Relaxed surfaces of KBi4Ti12Sb8Sn2 (Pmm2)

Miller indices refer to the conventional cell with roughly a = 4.1 Å, b = 24.1 Å, c = 7.1 Å. A slab's termination, or an adsorbate's site, needn't be the most stable one. Unless it was free, the lattice is the bulk crystal's, which may come from another functional.

A (010) slab (8 Bi, 2 K, 16 Sb, 4 Sn and 24 Ti atoms), relaxed in r2SCAN+rVV10 with the first 44 atoms held:
54
Lattice="6.9457 0 0 0 8.051 0 0 0 39.6704" pbc="T T F"
Ti 3.479 2.013 11.928
Ti 3.479 6.038 11.928
Ti 6.941 0 11.968
Ti 6.941 4.025 11.968
Sb 2.33 0 13.57
Sb 5.781 2.013 13.592
Sb 2.33 4.025 13.57
Sb 5.781 6.038 13.592
Ti 0.01 0 15.153
Ti 3.464 2.013 15.154
Ti 0.01 4.025 15.153
Ti 3.464 6.038 15.154
Sb 4.628 0 16.72
Sb 1.155 2.013 16.727
Sb 4.628 4.025 16.72
Sb 1.155 6.038 16.727
Ti 6.944 0 18.254
Ti 3.475 2.013 18.255
Ti 6.944 4.025 18.254
Ti 3.475 6.038 18.255
Sn 2.319 0 19.835
Sn 5.793 2.013 19.835
Sn 2.319 4.025 19.835
Sn 5.793 6.038 19.835
Ti 6.944 0 21.416
Ti 3.475 2.013 21.415
Ti 6.944 4.025 21.416
Ti 3.475 6.038 21.415
Sb 1.155 2.013 22.943
Sb 1.155 6.038 22.943
Sb 4.628 0 22.95
Sb 4.628 4.025 22.95
Ti 0.01 0 24.517
Ti 3.464 2.013 24.517
Ti 0.01 4.025 24.517
Ti 3.464 6.038 24.517
Sb 2.33 0 26.1
Sb 5.781 2.013 26.079
Sb 2.33 4.025 26.1
Sb 5.781 6.038 26.079
Ti 6.941 0 27.702
Ti 3.479 2.013 27.742
Ti 6.941 4.025 27.702
Ti 3.479 6.038 27.742
K 2.316 0 7.994
Bi 4.711 0 10.34
Bi 4.624 4.025 10.328
Bi 1.117 2.071 10.362
Bi 1.117 5.98 10.362
Bi 4.624 0 29.342
Bi 1.117 1.954 29.308
Bi 4.711 4.025 29.33
Bi 1.117 6.097 29.308
K 2.316 4.025 31.676

A (011) slab (8 Bi, 2 K, 16 Sb, 4 Sn and 24 Ti atoms), relaxed in r2SCAN+rVV10 with the first 19 atoms held:
54
Lattice="4.0255 0 0 0 25.0909 0 0 0 28.8556" pbc="T T F"
Bi 2.013 20.978 12.391
Sb 0 7.949 12.585
Ti 0 16.086 12.663
Ti 2.013 3.027 12.806
Sn 2.013 11.265 12.841
K 0 23.796 12.791
Ti 0 13.103 13.51
Sb 2.013 14.891 14.198
Bi 0 1.829 14.401
Ti 0 10.065 14.385
Sb 0 18.249 14.454
Sb 2.013 5.262 14.558
Ti 2.013 20.145 15.103
Ti 0 7.088 15.255
Bi 0 22.007 15.817
Sb 2.013 8.917 15.919
Ti 2.013 17.042 15.982
Ti 0 4.023 16.123
Sn 0 12.226 16.177
Sb 0 16.298 7.762
Sb 2.013 3.435 7.909
Ti 2.013 18.071 8.577
Ti 0 5.181 8.763
Bi 0 19.994 9.077
Sb 2.013 7.061 9.207
Ti 2.013 15.24 9.343
Ti 0 2.304 9.489
Sn 0 10.359 9.616
Ti 2.013 12.136 10.227
Sb 0 13.952 10.827
Bi 2.013 0.905 10.91
Ti 2.013 9.113 11.024
Sb 2.013 17.293 11.174
Sb 0 4.301 11.334
Ti 0 19.174 11.762
Ti 2.013 6.152 11.865
Ti 2.013 14.097 16.916
Bi 2.013 2.006 17.087
Ti 2.013 5.055 17.589
Sb 2.013 19.118 17.662
Ti 2.013 11.153 17.782
Sb 0 15.904 17.764
Sb 0 6.72 18.192
Ti 0 20.853 18.388
Ti 2.013 8.495 18.634
K 0 24.451 18.586
Ti 0 13.092 18.784
Bi 0 3.273 19.122
Sb 0 10.26 19.502
Ti 0 18.347 19.479
Sn 2.013 13.722 20.408
Bi 2.013 20.861 20.433
Ti 0 15.626 20.552
Sb 2.013 17.349 21.139

A (111) slab (16 Bi, 4 K, 32 Sb, 8 Sn and 48 Ti atoms), relaxed in r2SCAN+rVV10 with the first 49 atoms held:
108
Lattice="8.0279 0 0 2.0185 24.3607 0 0 0 30.4815" pbc="T T F"
Sb 2.02 18.941 12.346
Sb 6.053 18.961 12.36
Ti 2.015 4.643 12.628
Ti 6.037 4.603 12.628
Sb 4.027 15.672 13.049
Ti 2.027 7.795 13.091
Ti 6.025 7.797 13.082
Sb 8.042 15.679 13.051
K 3.98 0.335 13.157
Ti 2.017 10.865 13.528
Ti 6.035 10.866 13.53
Bi 3.982 21.96 13.931
Sb 4.035 6.062 14.016
Sb 8.029 6.085 14.008
Ti 2.017 13.994 13.98
Ti 6.035 13.993 13.982
Bi 8.086 21.993 13.989
Ti 2.027 17.062 14.429
Ti 6.025 17.063 14.42
Bi 1.964 2.741 14.674
Bi 6.068 2.693 14.72
Sn 4.025 12.263 14.906
Sn 8.04 12.263 14.906
Ti 2.015 20.216 14.878
Ti 6.037 20.255 14.888
Sb 2.008 9.021 15.607
Sb 6.023 9.014 15.607
Sb 8.029 18.443 15.793
Sb 4.035 18.463 15.807
Ti 4.019 4.105 16.075
Ti 8.024 4.145 16.075
Ti 4.007 7.299 16.529
Ti 8.036 7.297 16.538
Sb 2.008 15.174 16.496
Sb 6.023 15.181 16.498
K 3.98 24.198 16.604
Ti 4.016 10.368 16.978
Ti 8.027 10.367 16.975
Ti 4.016 13.495 17.429
Ti 8.027 13.496 17.427
Bi 1.964 21.462 17.378
Bi 6.068 21.495 17.436
Sb 2.016 5.564 17.463
Sb 6.011 5.587 17.455
Ti 4.007 16.565 17.867
Ti 8.036 16.564 17.876
Bi 7.973 2.243 18.121
Bi 4.049 2.195 18.167
Ti 8.024 19.718 18.325
Bi 1.994 4.327 7.566
Bi 6.045 6.602 7.679
Sb 2.017 9.892 8.717
Sb 6.032 10.15 8.665
Ti 3.916 5.249 9.237
K 6.05 0.783 9.272
Ti 8.127 5.209 9.289
Sb 6.037 16.22 9.533
Sb 2.025 16.223 9.551
Ti 4.151 8.35 9.653
Ti 7.907 8.348 9.651
Ti 3.984 11.268 10.071
Ti 8.08 11.267 10.075
Bi 6.033 22.158 10.152
Ti 4.031 14.61 10.542
Ti 8.042 14.609 10.544
Sb 2.011 6.692 10.562
Sb 6.028 6.513 10.677
Bi 2.064 22.527 10.787
Ti 4.048 17.469 10.997
Ti 8.034 17.467 10.988
Bi 3.973 3.224 11.119
Bi 8.091 3.169 11.205
Sn 2.021 12.793 11.41
Sn 6.034 12.764 11.39
Ti 4.074 20.744 11.511
Ti 8.021 20.772 11.544
Sb 4.022 9.522 12.175
Sb 8.042 9.513 12.175
Sn 2.007 11.769 18.307
Sn 6.022 11.768 18.309
Ti 4.014 19.781 18.332
Sb 4.011 8.489 19.086
Sb 8.026 8.489 19.087
Sb 2.017 17.966 19.183
Sb 6.01 17.959 19.181
K 8.084 23.879 19.354
Ti 2.003 3.773 19.453
Ti 6.011 3.816 19.464
Ti 2.003 6.694 19.947
Ti 6.018 6.698 19.96
Sb 4.012 14.679 19.962
Sb 8.027 14.678 19.957
Ti 2.003 9.938 20.392
Ti 6.021 9.934 20.39
Ti 2.001 12.932 20.824
Ti 6.024 12.933 20.823
Bi 4.012 20.929 20.896
Sb 4.002 5.072 20.955
Sb 8.03 5.069 20.952
Bi 8.024 20.827 20.952
Ti 2.002 16.149 21.259
Ti 6.023 16.15 21.259
Sn 4.013 11.278 21.707
Sn 8.025 11.274 21.72
Ti 2.046 19.032 21.669
Ti 5.978 19.034 21.669
Sb 4.013 17.357 22.737
Sb 8.026 17.39 22.708

A (012) slab (16 Bi, 4 K, 32 Sb, 8 Sn and 48 Ti atoms), relaxed in r2SCAN+rVV10 with the first 50 atoms held:
108
Lattice="4.0255 0 0 0 48.7185 0 0 0 30.4643" pbc="T T F"
Ti 2.013 44.118 12.139
Bi 2.013 26.593 12.264
Bi 0 2.207 12.372
Ti 0 16.568 12.603
Ti 2.013 40.924 12.585
Sb 2.013 5.586 12.998
Ti 0 13.497 13.034
Bi 2.013 21.45 13.004
Sb 0 29.928 13.023
Ti 2.013 37.855 13.038
Bi 0 45.865 13.101
Ti 0 10.367 13.484
Ti 2.013 34.728 13.488
K 0 24.187 13.786
Ti 0 7.299 13.938
Ti 2.013 31.657 13.92
Sb 2.013 15.173 13.96
Sb 0 39.54 13.96
Ti 0 4.145 14.378
Ti 2.013 28.466 14.394
Sb 0 18.465 14.674
Sb 2.013 42.8 14.655
Sb 2.013 9.02 14.847
Sb 0 33.373 14.849
Sn 0 12.263 15.556
Ti 2.013 20.254 15.576
Sn 2.013 36.622 15.557
Ti 0 44.573 15.572
Bi 2.013 2.728 15.701
Bi 0 27.062 15.81
Ti 2.013 17.06 16.022
Ti 0 41.422 16.04
Sb 2.013 30.441 16.435
Bi 2.013 46.305 16.442
Sb 0 6.063 16.46
Ti 2.013 13.991 16.475
Bi 0 22.001 16.538
Ti 0 38.351 16.471
Ti 2.013 10.864 16.926
Ti 0 35.222 16.922
K 0 0.323 17.224
Ti 2.013 7.792 17.357
Sb 0 15.675 17.398
Ti 0 32.154 17.375
Sb 2.013 40.028 17.398
Ti 2.013 4.602 17.831
Ti 0 28.999 17.815
Sb 2.013 18.936 18.092
Sb 0 43.32 18.111
Sb 2.013 33.875 18.284
Sb 0 17.432 7.785
Sb 2.013 41.749 7.75
Sn 0 11.281 8.771
Ti 2.013 19.084 8.829
Sn 2.013 35.639 8.768
Ti 0 43.407 8.815
Ti 2.013 16.169 9.207
Ti 0 40.531 9.208
Sb 0 5.041 9.518
Sb 2.013 29.454 9.504
Bi 2.013 45.286 9.512
Bi 0 20.926 9.579
Ti 2.013 12.94 9.65
Ti 0 37.295 9.651
Ti 2.013 9.935 10.08
Ti 0 34.301 10.087
K 0 48.024 10.392
Ti 2.013 6.681 10.5
Sb 0 14.69 10.5
Ti 0 31.058 10.53
Sb 2.013 39.043 10.499
Ti 2.013 3.783 11.03
Ti 0 28.168 10.99
Sb 2.013 17.961 11.293
Sb 0 42.336 11.296
Sb 0 8.477 11.371
Sb 2.013 32.852 11.377
Ti 0 19.751 12.131
Sn 2.013 11.77 12.161
Sn 0 36.133 12.165
Sb 0 9.518 18.243
Bi 2.013 26.861 18.493
Ti 2.013 45.119 18.907
Ti 0 20.618 18.955
Sn 0 37.183 18.996
Sn 2.013 12.774 19.059
Bi 0 2.933 19.266
Ti 2.013 29.804 19.39
Ti 2.013 41.823 19.45
Ti 0 17.513 19.48
K 0 24.09 19.833
Sb 2.013 6.606 19.859
Ti 0 14.621 19.901
Ti 2.013 38.983 19.915
Sb 0 31.356 20.208
Bi 0 46.598 20.164
Ti 2.013 35.759 20.339
Ti 0 11.253 20.365
Ti 0 8.382 20.733
Bi 0 27.843 20.675
Bi 2.013 21.132 20.808
Sb 2.013 16.22 20.892
Ti 2.013 33.035 20.893
Sb 0 40.59 20.904
Ti 0 5.076 20.951
Sb 2.013 9.98 21.773
Bi 2.013 3.247 21.906
Sb 0 34.683 21.886
